Relaxed structures from a DFT study of Si on Pd's site paired with one Pd vacancy in Pd2Si (P-62m)

They can include metastable forms and reference structures, such as a clean host or a free molecule. Learned potentials proposed many of the starting structures, and made any amorphous part.

A periodic cell (Pd88Si46), relaxed in r2SCAN:
134
Lattice="0 -11.2088 0 9.7071 5.6044 0 0 0 17.506" pbc="T T T"
Pd 4.003 -7.133 0
Pd 7.95 -5.47 0.025
Si 3.221 -1.858 0.037
Pd 0.858 -9.748 0.127
Si 0.033 -7.441 0.062
Pd 4.315 -4.065 0.138
Pd 4.797 0.003 0.116
Si 3.223 1.829 0.071
Pd 7.268 -1.722 0.24
Pd 1.829 -7.707 1.749
Pd 5.798 -5.923 1.747
Si 3.244 -5.593 1.749
Pd 2.096 -3.319 1.75
Pd 2.542 -0.163 1.749
Si 6.539 0.064 1.75
Pd 5.293 2.28 1.748
Pd 8.368 3.429 1.75
Si 9.67 5.539 1.749
Si 6.535 -3.65 1.759
Pd 9.031 -0.027 1.75
Pd 7.267 -1.724 3.26
Pd 0.858 -9.748 3.369
Si 0.034 -7.441 3.435
Pd 4.323 -4.062 3.357
Pd 4.797 0.005 3.382
Si 3.223 1.83 3.425
Pd 4.004 -7.133 3.496
Pd 1.551 -5.518 3.502
Pd 7.946 -5.462 3.47
Si 3.221 -1.858 3.458
Pd 0.81 -1.498 3.524
Pd 7.365 1.461 3.537
Si 6.472 3.706 3.544
Si 0.001 -3.727 3.592
Si 6.499 -3.741 4.444
Si 0.034 -11.149 5.211
Pd 1.855 -7.794 5.224
Si 3.245 -5.607 5.218
Pd 2.124 -3.348 5.209
Pd 8.683 -3.249 5.207
Pd 5.003 -2.068 5.208
Pd 8.973 -0.174 5.175
Pd 2.583 0.023 5.194
Si 6.445 -0.049 5.193
Pd 5.191 2.196 5.233
Pd 8.38 3.468 5.245
Pd 5.752 -5.848 5.251
Pd 1.518 -5.552 6.946
Pd 0.852 -1.478 6.939
Pd 7.358 1.439 6.928
Pd 0.899 -9.754 7.027
Si 0.016 -7.454 7.048
Pd 4.024 -7.12 7
Pd 7.989 -5.533 6.966
Pd 4.159 -4.138 6.993
Si 0 -3.719 6.961
Si 3.228 -1.861 7.047
Pd 7.279 -1.538 6.991
Pd 4.771 0.028 7.021
Si 3.24 1.852 7.019
Si 6.472 3.699 7.021
Si 6.473 -3.74 7.345
Pd 5.775 -5.72 8.741
Si 3.216 -5.606 8.735
Pd 1.989 -3.378 8.724
Si 0.003 -0.026 8.739
Si 6.495 0.017 8.742
Pd 9.023 -0.018 8.725
Pd 5.274 2.24 8.737
Pd 8.421 3.4 8.694
Pd 1.889 -7.76 8.753
Pd 8.51 -3.376 8.772
Pd 5.136 -2.158 8.784
Pd 2.547 -0.075 8.764
Pd 0.884 -9.752 10.502
Si 0.022 -7.456 10.504
Pd 4.055 -7.108 10.502
Pd 1.528 -5.558 10.502
Pd 7.99 -5.61 10.501
Pd 4.114 -4.147 10.502
Si 0.001 -3.736 10.502
Si 6.479 -3.743 10.507
Si 3.219 -1.87 10.503
Pd 0.816 -1.507 10.502
Pd 7.326 -1.486 10.502
Pd 4.774 0.046 10.502
Pd 7.365 1.473 10.502
Si 3.234 1.864 10.503
Si 6.471 3.712 10.503
Pd 8.505 -3.378 12.232
Pd 5.139 -2.161 12.22
Pd 2.547 -0.074 12.24
Pd 1.89 -7.761 12.251
Pd 5.775 -5.717 12.263
Si 3.217 -5.606 12.269
Pd 1.989 -3.379 12.279
Si 0.002 -0.026 12.265
Si 6.495 0.017 12.262
Pd 9.023 -0.017 12.278
Pd 5.273 2.239 12.267
Pd 8.421 3.4 12.31
Si 6.473 -3.74 13.678
Pd 0.898 -9.753 13.977
Si 0.016 -7.454 13.956
Pd 4.025 -7.12 14.005
Pd 7.99 -5.536 14.038
Pd 4.157 -4.138 14.011
Si 0 -3.719 14.042
Si 3.229 -1.861 13.957
Pd 7.28 -1.537 14.012
Pd 4.771 0.026 13.983
Si 3.24 1.852 13.986
Si 6.472 3.699 13.984
Pd 1.518 -5.552 14.057
Pd 0.852 -1.478 14.062
Pd 7.358 1.438 14.075
Si 0.035 -11.149 15.792
Pd 1.854 -7.793 15.78
Pd 5.752 -5.842 15.752
Si 3.244 -5.607 15.786
Pd 2.12 -3.348 15.794
Pd 8.677 -3.253 15.797
Pd 5.009 -2.073 15.796
Pd 8.974 -0.174 15.829
Si 6.446 -0.051 15.811
Pd 2.583 0.023 15.809
Pd 5.19 2.194 15.771
Pd 8.384 3.463 15.757
Si 6.499 -3.743 16.588
Si 0 -3.727 17.414
Pd 1.551 -5.518 17.503
Pd 0.81 -1.498 17.48
Pd 7.365 1.46 17.467
Si 6.471 3.704 17.456

A periodic cell (Pd88Si46), relaxed in r2SCAN:
134
Lattice="0 -11.2088 0 9.7071 5.6044 0 0 0 17.506" pbc="T T T"
Si 3.183 -9.345 0.027
Si 0.034 -7.453 0.036
Pd 7.979 -5.558 0.022
Pd 1.557 -5.544 0.03
Pd 0.825 -1.511 0.01
Pd 7.364 1.45 0.006
Pd 0.817 -9.745 0.119
Pd 7.295 -1.626 0.159
Pd 4.92 -2.072 1.743
Pd 2.564 -0.095 1.746
Pd 9.025 -0.07 1.736
Pd 1.891 -7.746 1.761
Pd 5.786 -5.889 1.75
Si 3.288 -5.594 1.781
Pd 2.133 -3.344 1.794
Si 6.438 0.03 1.755
Pd 5.269 2.278 1.759
Pd 8.37 3.445 1.793
Si 9.67 5.538 1.777
Si 6.639 -3.712 2.176
Pd 7.275 -1.685 3.333
Pd 0.829 -9.756 3.376
Si 0.011 -7.451 3.403
Si 3.2 -9.32 3.468
Pd 1.539 -5.548 3.481
Si 0.013 -3.737 3.497
Si 3.236 -1.869 3.525
Pd 0.826 -1.507 3.521
Pd 4.768 0.1 3.509
Pd 7.39 1.416 3.497
Si 6.478 3.689 3.53
Pd 4.067 -7.089 3.571
Pd 7.814 -5.422 3.584
Pd 4.365 -4.171 3.579
Si 6.387 -4.016 5.1
Si 0.006 -11.162 5.208
Pd 1.863 -7.811 5.208
Si 3.201 -5.603 5.223
Pd 2.043 -3.388 5.242
Pd 8.672 -3.223 5.202
Pd 5.035 -2.054 5.238
Pd 8.994 -0.193 5.21
Pd 2.544 -0.017 5.218
Si 6.51 -0.043 5.223
Pd 5.357 2.29 5.241
Pd 8.334 3.478 5.215
Pd 7.81 -5.45 6.805
Pd 4.064 -7.078 6.89
Pd 4.237 -4.154 6.917
Pd 0.801 -1.488 6.945
Si 6.473 3.697 6.942
Pd 0.896 -9.771 7.008
Si 3.236 -9.314 6.955
Si 0.011 -7.472 7.043
Pd 1.52 -5.589 6.987
Si 0.017 -3.738 7.038
Si 3.205 -1.841 6.978
Pd 7.254 -1.577 7.032
Pd 4.766 0.095 6.967
Pd 7.397 1.429 6.969
Si 6.442 -3.714 7.822
Pd 1.962 -7.81 8.736
Pd 5.773 -5.835 8.713
Si 3.262 -5.628 8.704
Pd 2.043 -3.374 8.686
Pd 4.967 -2.067 8.742
Pd 2.554 -0.11 8.74
Si 6.446 0.038 8.729
Pd 5.254 2.278 8.713
Pd 8.331 3.496 8.665
Si 9.69 5.583 8.711
Pd 8.606 -3.353 8.768
Pd 9.012 -0.056 8.751
Pd 0.899 -9.772 10.496
Si 3.232 -9.331 10.519
Si 0.024 -7.462 10.515
Pd 4.063 -7.101 10.528
Pd 1.548 -5.569 10.455
Pd 7.975 -5.58 10.499
Pd 4.137 -4.144 10.478
Si 0.004 -3.752 10.474
Si 3.203 -1.864 10.537
Pd 0.801 -1.518 10.465
Pd 7.277 -1.515 10.464
Pd 4.762 0.07 10.511
Pd 7.356 1.479 10.472
Si 6.471 3.716 10.545
Si 6.47 -3.748 10.746
Pd 1.889 -7.771 12.235
Pd 1.976 -3.386 12.247
Pd 8.504 -3.372 12.222
Pd 5.128 -2.159 12.24
Pd 2.542 -0.08 12.245
Si 0.004 -0.025 12.242
Si 6.484 0.005 12.242
Pd 9.024 -0.043 12.21
Pd 5.768 -5.67 12.284
Si 3.214 -5.593 12.253
Pd 5.276 2.233 12.276
Pd 8.414 3.401 12.271
Si 6.47 -3.741 13.922
Pd 0.871 -9.743 13.981
Si 0.005 -7.468 13.976
Pd 4.032 -7.118 13.991
Pd 1.508 -5.578 14.011
Pd 8.001 -5.566 14.014
Pd 4.109 -4.125 14.017
Si 0.008 -3.727 14.01
Si 3.219 -1.855 14.006
Pd 0.836 -1.479 14.027
Pd 7.31 -1.515 13.989
Pd 4.765 0.021 14.012
Pd 7.384 1.424 14.023
Si 3.229 1.851 13.997
Si 6.486 3.699 13.99
Pd 5.769 -5.76 15.721
Pd 5.28 2.246 15.725
Si 0.009 -11.179 15.784
Pd 1.863 -7.798 15.779
Si 3.211 -5.632 15.751
Pd 1.989 -3.388 15.757
Pd 8.557 -3.331 15.797
Pd 5.142 -2.14 15.765
Pd 9.009 -0.134 15.818
Pd 2.526 0.016 15.78
Si 6.5 -0.032 15.784
Pd 8.413 3.413 15.755
Si 6.475 -3.785 17.022
Si 3.219 -1.86 17.431
Si 6.468 3.694 17.439
Pd 4.029 -7.128 17.484
Pd 4.169 -4.161 17.486
Si 0.006 -3.743 17.482
Pd 4.765 0.077 17.48

A periodic cell (Pd88Si46), relaxed in r2SCAN:
134
Lattice="0 -11.2088 0 9.7071 5.6044 0 0 0 17.506" pbc="T T T"
Si 3.222 -1.815 0
Pd 4.795 0.123 -0.001
Si 9.704 1.876 -0.001
Si 6.478 3.692 -0.002
Si 6.506 -3.748 1.45
Si 0.03 -11.13 1.644
Pd 1.887 -7.876 1.634
Pd 8.801 -3.244 1.594
Pd 8.945 -0.21 1.635
Pd 2.501 0.175 1.612
Si 3.258 -5.609 1.732
Pd 2.124 -3.356 1.721
Pd 4.931 -2.015 1.734
Si 6.469 -0.016 1.703
Pd 8.383 3.491 1.713
Pd 5.771 -5.953 1.79
Pd 5.297 2.286 1.768
Pd 1.498 -5.585 3.412
Si 0.034 -3.7 3.41
Pd 7.242 -1.644 3.406
Pd 0.86 -1.451 3.407
Pd 7.412 1.421 3.445
Pd 0.886 -9.762 3.504
Pd 3.969 -7.139 3.507
Pd 7.972 -5.484 3.465
Pd 4.205 -4.149 3.509
Si 9.701 -1.87 3.493
Pd 4.759 0.076 3.487
Si 3.21 1.85 3.541
Si 6.503 3.673 3.53
Si 3.216 -1.861 3.553
Si 6.468 -3.771 4.267
Pd 5.764 -5.852 5.236
Si 3.174 -5.633 5.221
Pd 1.966 -3.4 5.194
Pd 9.009 -0.121 5.212
Si 0.018 -0.017 5.226
Si 6.498 -0.006 5.207
Pd 5.302 2.256 5.219
Pd 8.451 3.407 5.179
Pd 1.834 -7.768 5.262
Pd 8.598 -3.32 5.282
Pd 5.059 -2.086 5.256
Pd 2.55 -0.059 5.254
Pd 4.126 -4.146 6.945
Pd 0.885 -9.766 7.038
Pd 4.036 -7.12 7.002
Pd 1.524 -5.556 7.007
Pd 7.983 -5.601 6.973
Si 0.002 -3.736 6.971
Si 3.222 -1.864 7.012
Pd 0.828 -1.505 6.985
Pd 7.289 -1.509 7.014
Pd 4.774 0.059 7.002
Pd 7.371 1.451 6.962
Si 3.225 1.859 7.041
Si 6.472 3.695 7.02
Si 0.009 -7.455 7.061
Si 6.472 -3.748 7.16
Pd 1.9 -7.765 8.751
Pd 5.764 -5.673 8.75
Si 3.244 -5.585 8.751
Pd 2.031 -3.362 8.751
Pd 8.468 -3.41 8.75
Pd 5.113 -2.169 8.751
Pd 2.554 -0.096 8.751
Si 6.478 0.02 8.751
Pd 9.014 -0.016 8.751
Pd 5.284 2.245 8.751
Pd 8.417 3.385 8.751
Si 9.692 5.559 8.751
Si 6.472 -3.748 10.33
Si 0.01 -7.455 10.44
Pd 0.885 -9.767 10.463
Pd 4.036 -7.121 10.499
Pd 1.524 -5.555 10.496
Pd 7.982 -5.6 10.529
Si 0.002 -3.736 10.532
Si 3.222 -1.864 10.488
Pd 0.828 -1.505 10.517
Pd 7.289 -1.51 10.488
Pd 4.775 0.06 10.499
Pd 7.371 1.451 10.54
Si 3.225 1.859 10.46
Si 6.473 3.694 10.48
Pd 4.128 -4.146 10.556
Pd 1.833 -7.767 12.239
Pd 8.602 -3.317 12.22
Pd 5.055 -2.083 12.246
Pd 2.55 -0.059 12.247
Pd 5.764 -5.856 12.266
Si 3.174 -5.633 12.281
Pd 1.969 -3.399 12.308
Pd 9.009 -0.123 12.291
Si 0.019 -0.016 12.275
Si 6.499 -0.006 12.295
Pd 5.302 2.256 12.283
Pd 8.451 3.408 12.323
Si 6.468 -3.771 13.217
Pd 0.886 -9.762 13.999
Pd 3.968 -7.14 13.995
Pd 7.97 -5.481 14.036
Pd 4.209 -4.148 13.994
Si 3.216 -1.86 13.95
Si 9.701 -1.87 14.01
Pd 4.76 0.077 14.015
Si 3.211 1.849 13.96
Si 6.503 3.672 13.973
Pd 1.498 -5.585 14.09
Si 0.035 -3.699 14.093
Pd 7.239 -1.648 14.097
Pd 0.86 -1.45 14.094
Pd 7.413 1.42 14.058
Pd 5.771 -5.956 15.712
Pd 5.296 2.285 15.735
Si 3.258 -5.609 15.77
Pd 2.126 -3.355 15.78
Pd 4.928 -2.013 15.77
Si 6.468 -0.016 15.8
Pd 8.383 3.491 15.788
Si 0.03 -11.13 15.858
Pd 1.886 -7.877 15.869
Pd 8.801 -3.244 15.908
Pd 8.944 -0.211 15.867
Pd 2.502 0.174 15.89
Si 6.505 -3.748 16.033
Si 3.133 -9.313 17.504
Si 0.086 -7.43 17.504
Pd 4.021 -7.116 17.504
Pd 1.556 -5.528 17.503
Pd 7.889 -5.397 17.503
Pd 4.41 -4.119 17.503
Pd 0.848 -1.477 17.504
Pd 7.373 1.445 17.504

A periodic cell (Pd88Si46), relaxed in r2SCAN:
134
Lattice="0 -11.2088 0 9.7071 5.6044 0 0 0 17.506" pbc="T T T"
Si 3.123 -9.319 0.016
Pd 4.022 -7.132 0.02
Pd 1.543 -5.535 0.004
Pd 4.783 0.111 0.008
Pd 7.397 1.435 0.006
Si 6.495 3.695 0.014
Si 0.038 -7.451 0.058
Pd 7.957 -5.4 0.081
Pd 7.276 -1.775 0.172
Pd 1.807 -7.841 1.623
Si 6.731 -3.71 1.648
Pd 2.494 0.194 1.621
Si 0.038 -11.169 1.672
Si 3.259 -5.583 1.733
Pd 2.115 -3.342 1.733
Pd 9.008 -0.138 1.733
Si 6.46 0.013 1.746
Pd 8.442 3.436 1.73
Pd 5.768 -5.881 1.771
Pd 4.913 -2.065 1.765
Pd 5.339 2.295 1.758
Pd 7.279 -1.712 3.334
Pd 0.799 -9.73 3.407
Si 0.018 -7.467 3.448
Pd 1.534 -5.573 3.448
Pd 7.967 -5.483 3.425
Pd 0.874 -1.45 3.449
Si 3.159 -9.356 3.502
Pd 3.975 -7.154 3.472
Pd 4.199 -4.161 3.539
Si 0.042 -3.706 3.456
Pd 4.748 0.09 3.489
Pd 7.406 1.428 3.485
Si 6.493 3.685 3.513
Si 3.226 -1.86 3.56
Si 6.462 -3.79 4.318
Si 0.009 -11.188 5.218
Pd 1.85 -7.804 5.244
Pd 5.769 -5.885 5.243
Si 3.196 -5.665 5.233
Pd 1.975 -3.398 5.223
Pd 5.064 -2.075 5.245
Pd 9.001 -0.172 5.189
Pd 2.536 0.026 5.24
Si 6.49 -0.012 5.206
Pd 5.303 2.272 5.235
Pd 8.435 3.436 5.187
Pd 8.607 -3.311 5.254
Pd 4.135 -4.145 6.944
Pd 4.034 -7.126 7.023
Pd 1.518 -5.574 6.991
Pd 7.984 -5.582 6.98
Si 0.014 -3.726 6.969
Si 3.226 -1.858 7.015
Pd 0.839 -1.482 6.968
Pd 7.287 -1.517 7.01
Pd 4.771 0.055 6.998
Pd 7.386 1.443 6.955
Si 3.22 1.855 7.049
Si 6.48 3.693 7.038
Pd 0.87 -9.752 7.05
Si 0.001 -7.461 7.066
Si 6.476 -3.743 7.213
Pd 5.769 -5.66 8.75
Si 3.239 -5.582 8.745
Pd 2.019 -3.367 8.729
Pd 5.283 2.232 8.75
Pd 8.431 3.384 8.735
Pd 1.9 -7.766 8.768
Pd 8.459 -3.405 8.78
Pd 5.118 -2.169 8.753
Pd 2.554 -0.079 8.755
Si 6.481 0.012 8.75
Pd 9.017 -0.035 8.757
Si 9.697 5.565 8.755
Pd 0.881 -9.761 10.484
Si 0.008 -7.456 10.476
Pd 4.06 -7.108 10.497
Pd 1.534 -5.554 10.499
Pd 7.987 -5.621 10.522
Pd 4.115 -4.138 10.542
Si 6.473 -3.754 10.453
Si 0.005 -3.738 10.522
Si 3.228 -1.869 10.502
Pd 0.837 -1.509 10.512
Pd 7.292 -1.502 10.508
Pd 4.771 0.045 10.51
Pd 7.368 1.459 10.528
Si 3.231 1.865 10.471
Si 6.474 3.701 10.493
Pd 1.878 -7.772 12.233
Pd 8.53 -3.371 12.22
Pd 5.769 -5.767 12.276
Si 3.2 -5.625 12.281
Pd 1.961 -3.4 12.317
Pd 5.097 -2.127 12.263
Pd 2.548 -0.063 12.254
Pd 9.029 -0.072 12.275
Si 0.014 -0.031 12.272
Si 6.492 0.008 12.284
Pd 5.294 2.254 12.279
Pd 8.458 3.397 12.317
Si 6.47 -3.758 13.519
Pd 0.881 -9.752 13.982
Si 0.011 -7.48 13.967
Pd 3.998 -7.137 14.014
Pd 7.996 -5.522 14.046
Pd 4.166 -4.158 14.022
Si 3.225 -1.861 13.96
Pd 7.281 -1.571 14.036
Pd 4.76 0.071 14.015
Si 3.213 1.854 13.959
Si 6.498 3.692 13.971
Pd 1.513 -5.603 14.083
Si 0.037 -3.714 14.096
Pd 0.862 -1.454 14.102
Pd 7.406 1.437 14.052
Pd 5.793 -5.924 15.752
Si 3.247 -5.638 15.787
Pd 2.08 -3.369 15.776
Pd 4.983 -2.039 15.755
Pd 8.975 -0.184 15.831
Si 6.475 -0.006 15.79
Pd 5.317 2.285 15.757
Pd 8.389 3.482 15.808
Si 0.041 -11.122 15.858
Pd 1.868 -7.886 15.894
Pd 8.795 -3.279 15.882
Pd 2.507 0.194 15.876
Si 6.512 -3.754 16.344
Pd 4.306 -4.139 17.486
Si 0.024 -3.712 17.463
Si 3.231 -1.824 17.493
Pd 0.865 -1.461 17.495

A periodic cell (Pd88Si46), relaxed in r2SCAN:
134
Lattice="0 -11.2088 0 9.7071 5.6044 0 0 0 17.506" pbc="T T T"
Pd 7.379 1.445 0.031
Si 3.223 1.853 0.024
Si 6.468 3.694 0.017
Si 0.03 -7.438 0.098
Pd 3.983 -7.129 0.06
Pd 1.542 -5.575 0.082
Pd 7.941 -5.434 0.077
Pd 0.867 -9.665 0.233
Pd 7.259 -1.743 0.161
Si 3.272 -5.55 1.75
Si 6.727 -3.691 1.748
Pd 2.118 -3.321 1.749
Pd 4.9 -2.077 1.75
Pd 8.997 -0.172 1.749
Si 0.027 -0.082 1.75
Si 6.441 -0.004 1.75
Pd 8.421 3.434 1.749
Pd 5.763 -5.866 1.75
Pd 2.601 -0.075 1.75
Pd 5.211 2.221 1.75
Pd 0.867 -9.665 3.268
Pd 7.259 -1.742 3.338
Si 0.03 -7.438 3.401
Pd 3.983 -7.129 3.44
Pd 1.542 -5.575 3.417
Pd 7.942 -5.437 3.424
Pd 4.248 -4.146 3.548
Si 0.016 -3.74 3.526
Pd 0.846 -1.493 3.53
Pd 4.792 0.066 3.532
Pd 7.379 1.444 3.468
Si 3.223 1.853 3.476
Si 6.468 3.694 3.484
Si 3.227 -1.863 3.57
Si 6.484 -3.777 4.5
Si 0.016 -11.132 5.185
Pd 1.876 -7.825 5.162
Si 3.202 -5.672 5.211
Pd 2.006 -3.415 5.236
Pd 8.7 -3.264 5.197
Pd 8.995 -0.155 5.168
Si 6.506 -0.001 5.221
Pd 2.533 0.071 5.208
Pd 5.29 2.283 5.238
Pd 8.354 3.481 5.203
Pd 5.774 -5.911 5.252
Pd 5.033 -2.066 5.277
Si 0.024 -3.725 6.946
Pd 0.832 -1.468 6.923
Pd 0.883 -9.74 7.038
Pd 4.01 -7.128 7.012
Pd 1.513 -5.599 6.969
Pd 7.989 -5.529 6.971
Pd 4.14 -4.156 6.957
Si 3.212 -1.854 7.02
Pd 7.298 -1.533 6.996
Pd 4.77 0.068 6.992
Pd 7.392 1.449 6.962
Si 3.223 1.859 7.043
Si 6.483 3.705 7.045
Si 0.012 -7.466 7.06
Si 6.462 -3.736 7.354
Pd 5.767 -5.703 8.739
Si 3.22 -5.596 8.739
Pd 1.984 -3.378 8.702
Pd 5.101 -2.144 8.736
Pd 2.548 -0.081 8.746
Si 0.002 -0.031 8.74
Si 6.481 0.014 8.738
Pd 5.277 2.243 8.741
Pd 8.435 3.402 8.71
Pd 1.894 -7.77 8.788
Pd 8.496 -3.381 8.79
Pd 9.021 -0.046 8.755
Pd 0.884 -9.767 10.503
Si 3.233 -9.338 10.502
Si 0.006 -7.453 10.502
Pd 4.067 -7.099 10.502
Pd 7.986 -5.615 10.502
Pd 1.534 -5.544 10.502
Pd 4.111 -4.127 10.503
Si 6.471 -3.751 10.501
Si -0.001 -3.733 10.503
Si 3.22 -1.864 10.502
Pd 0.83 -1.507 10.503
Pd 7.283 -1.499 10.503
Pd 4.764 0.044 10.502
Pd 7.361 1.466 10.502
Si 6.476 3.707 10.502
Pd 1.894 -7.769 12.217
Pd 8.497 -3.38 12.215
Pd 5.767 -5.704 12.266
Si 3.22 -5.596 12.267
Pd 1.984 -3.378 12.304
Pd 5.1 -2.143 12.269
Pd 2.548 -0.081 12.259
Si 0.002 -0.031 12.265
Si 6.481 0.015 12.267
Pd 9.021 -0.044 12.251
Pd 5.278 2.244 12.264
Pd 8.435 3.402 12.295
Si 6.462 -3.736 13.645
Si 0.012 -7.466 13.945
Pd 0.884 -9.74 13.967
Pd 4.01 -7.127 13.993
Pd 1.513 -5.599 14.038
Pd 7.989 -5.528 14.034
Pd 4.141 -4.156 14.047
Si 3.212 -1.854 13.985
Pd 7.297 -1.533 14.009
Pd 4.77 0.069 14.013
Pd 7.392 1.45 14.044
Si 3.223 1.86 13.962
Si 6.483 3.706 13.961
Si 0.024 -3.725 14.06
Pd 0.832 -1.468 14.083
Pd 5.031 -2.065 15.728
Si 0.016 -11.131 15.821
Pd 1.877 -7.826 15.844
Pd 5.774 -5.912 15.754
Si 3.202 -5.672 15.794
Pd 2.008 -3.414 15.77
Pd 8.702 -3.262 15.809
Pd 8.995 -0.155 15.837
Si 6.505 -0.001 15.784
Pd 2.533 0.071 15.797
Pd 5.288 2.283 15.767
Pd 8.353 3.483 15.803
Si 6.484 -3.776 16.498
Si 3.227 -1.863 17.437
Pd 4.25 -4.146 17.458
Si 0.016 -3.739 17.478
Pd 0.846 -1.492 17.475
Pd 4.792 0.066 17.474

A periodic cell (Pd88Si46), relaxed in r2SCAN:
134
Lattice="0 -11.2088 0 9.7071 5.6044 0 0 0 17.506" pbc="T T T"
Si 3.261 -9.306 0.005
Pd 4.092 -7.049 0.1
Pd 4.179 -4.156 0.078
Pd 8.589 -3.346 1.601
Pd 8.219 3.602 1.616
Pd 1.855 -7.778 1.715
Si 9.628 -5.601 1.662
Pd 4.916 -2.028 1.735
Pd 2.542 -0.106 1.72
Pd 5.345 2.279 1.722
Si 3.147 -5.579 1.762
Pd 1.943 -3.416 1.77
Pd 9.003 -0.157 1.766
Si 6.494 -0.017 1.755
Si 6.323 -3.904 2.144
Pd 0.878 -9.796 3.419
Si 3.213 -9.311 3.379
Pd 4.055 -7.082 3.368
Pd 7.785 -5.413 3.377
Si 9.688 -1.893 3.439
Pd 0.732 -1.499 3.444
Si 6.478 3.722 3.401
Pd 1.505 -5.607 3.541
Pd 4.262 -4.149 3.457
Si 3.144 -1.839 3.453
Pd 7.189 -1.715 3.475
Pd 4.759 0.121 3.466
Pd 7.395 1.462 3.474
Si 0.014 -3.759 3.608
Si 6.439 -3.73 4.926
Pd 1.954 -7.861 5.21
Pd 5.758 -5.948 5.221
Si 3.259 -5.657 5.215
Si 9.694 -5.6 5.21
Pd 2.065 -3.372 5.198
Pd 8.722 -3.277 5.242
Pd 4.868 -2.01 5.226
Pd 8.947 -0.157 5.22
Pd 2.536 -0.092 5.208
Si 6.443 0.018 5.205
Pd 5.259 2.297 5.208
Pd 8.304 3.524 5.208
Pd 1.52 -5.58 6.927
Pd 0.914 -9.794 7.01
Si 3.221 -9.332 7.016
Si 0.018 -7.466 7.019
Pd 4.014 -7.116 7.028
Pd 7.931 -5.485 6.998
Pd 4.213 -4.141 6.967
Si 3.187 -1.849 7.03
Pd 7.222 -1.593 6.968
Pd 0.795 -1.512 6.958
Pd 4.761 0.105 6.991
Pd 7.357 1.46 6.958
Si 9.7 1.852 6.978
Si 6.467 3.703 7.045
Si 6.46 -3.736 7.783
Si 3.195 -5.601 8.736
Pd 1.994 -3.397 8.708
Pd 9.007 -0.067 8.707
Si 0.013 -0.021 8.739
Si 6.47 0.014 8.731
Pd 8.384 3.429 8.731
Pd 1.857 -7.767 8.755
Pd 5.752 -5.803 8.783
Pd 8.621 -3.303 8.763
Pd 5.01 -2.076 8.753
Pd 2.556 -0.094 8.753
Pd 5.273 2.254 8.769
Pd 0.902 -9.764 10.522
Pd 4.03 -7.109 10.515
Pd 1.519 -5.566 10.509
Pd 7.996 -5.564 10.485
Pd 4.115 -4.124 10.49
Si 0 -3.738 10.487
Pd 0.827 -1.507 10.496
Pd 7.295 -1.505 10.496
Pd 4.764 0.048 10.532
Pd 7.367 1.447 10.497
Si 6.475 3.707 10.545
Si 0.015 -7.462 10.558
Si 3.215 -1.855 10.558
Si 3.235 1.864 10.552
Si 6.47 -3.734 10.726
Pd 5.781 -5.666 12.225
Pd 8.406 3.413 12.243
Pd 1.917 -7.783 12.276
Si 3.236 -5.597 12.256
Pd 1.999 -3.38 12.278
Pd 8.502 -3.373 12.256
Pd 5.149 -2.168 12.269
Pd 2.532 -0.075 12.29
Si 0.008 -0.014 12.265
Si 6.488 0.004 12.268
Pd 9.026 -0.033 12.281
Pd 5.255 2.236 12.258
Pd 0.866 -9.739 14.038
Si 3.234 -9.329 14.021
Si 0.029 -7.46 14.012
Pd 4.107 -7.078 14.004
Pd 1.564 -5.582 14.037
Pd 7.99 -5.58 14.001
Pd 4.152 -4.152 14.019
Si 0.015 -3.761 13.983
Si 6.488 -3.741 13.957
Si 3.22 -1.874 14.015
Pd 0.791 -1.519 14.043
Pd 7.317 -1.509 14.027
Pd 4.767 0.04 14.002
Pd 7.358 1.484 14.025
Si 6.491 3.735 13.981
Pd 2.551 -0.096 15.732
Si 6.459 0.016 15.75
Pd 9.026 -0.027 15.728
Pd 2.009 -7.805 15.762
Si 3.304 -5.606 15.79
Pd 8.455 -3.467 15.804
Pd 2.045 -3.378 15.774
Pd 5.105 -2.159 15.764
Pd 5.243 2.262 15.776
Si 9.667 5.582 15.795
Pd 5.864 -5.717 15.88
Pd 8.277 3.537 15.858
Si 6.52 -3.79 17.178
Si 0.01 -7.479 17.388
Si 3.209 -1.857 17.434
Pd 0.911 -9.773 17.452
Pd 1.516 -5.578 17.47
Si 0.001 -3.734 17.463
Pd 0.793 -1.506 17.501
Pd 7.269 -1.511 17.472
Pd 4.765 0.079 17.484
Pd 7.387 1.427 17.503
Si 6.458 3.72 17.483
